Relaxed structures from a DFT study of the etch step HCl(g) → Cl (on 3 Pt) + H (on 1 Pt) (HCl breaking its H-Cl bond) on bare Pt(111)

They can include metastable forms and reference structures, such as a clean host or a free molecule. Learned potentials proposed many of the starting structures, and made any amorphous part.

A slab (ClHPt64), relaxed in r2SCAN+rVV10 with the first 32 atoms held:
66
Lattice="11.1024 0 0 -5.5512 9.615 0 0 0 22.5" pbc="T T F"
Pt 0 1.603 6
Pt 2.776 1.603 6
Pt 5.551 1.603 6
Pt 8.327 1.603 6
Pt -1.388 4.006 6
Pt 1.388 4.006 6
Pt 4.163 4.006 6
Pt 6.939 4.006 6
Pt -2.776 6.41 6
Pt 0 6.41 6
Pt 2.776 6.41 6
Pt 5.551 6.41 6
Pt -4.163 8.814 6
Pt -1.388 8.814 6
Pt 1.388 8.814 6
Pt 4.163 8.814 6
Pt 1.388 0.801 8.266
Pt 4.163 0.801 8.266
Pt 6.939 0.801 8.266
Pt 9.715 0.801 8.266
Pt 0 3.205 8.266
Pt 2.776 3.205 8.266
Pt 5.551 3.205 8.266
Pt 8.327 3.205 8.266
Pt -1.388 5.609 8.266
Pt 1.388 5.609 8.266
Pt 4.163 5.609 8.266
Pt 6.939 5.609 8.266
Pt -2.776 8.012 8.266
Pt 0 8.012 8.266
Pt 2.776 8.012 8.266
Pt 5.551 8.012 8.266
Pt 8.331 -0.001 10.5
Pt -1.384 2.396 10.5
Pt 1.392 2.422 10.538
Pt 4.161 2.393 10.503
Pt 6.936 2.397 10.503
Pt -2.777 4.817 10.501
Pt -0.002 4.813 10.513
Pt 2.773 4.807 10.513
Pt 5.557 4.811 10.5
Pt -4.16 7.216 10.502
Pt 1.389 7.209 10.516
Pt 4.144 7.199 10.543
Pt -5.535 9.609 10.499
Pt -2.766 9.597 10.527
Pt -0.021 9.606 10.528
Pt -1.364 7.216 10.572
Pt -0.018 1.562 12.799
Pt 2.789 1.563 12.799
Pt 5.565 1.609 12.798
Pt 8.324 1.605 12.798
Pt 1.388 3.885 12.786
Pt -1.424 3.978 12.762
Pt 4.199 3.981 12.758
Pt 6.939 3.995 12.795
Pt -2.821 6.398 12.806
Pt 5.597 6.409 12.799
Pt -0.104 6.461 12.788
Pt 2.884 6.469 12.789
Pt -4.166 8.811 12.811
Pt 4.191 8.848 12.798
Pt 1.397 8.858 12.76
Pt -1.407 8.844 12.951
H -1.421 8.892 14.49
Cl 1.393 5.616 14.551
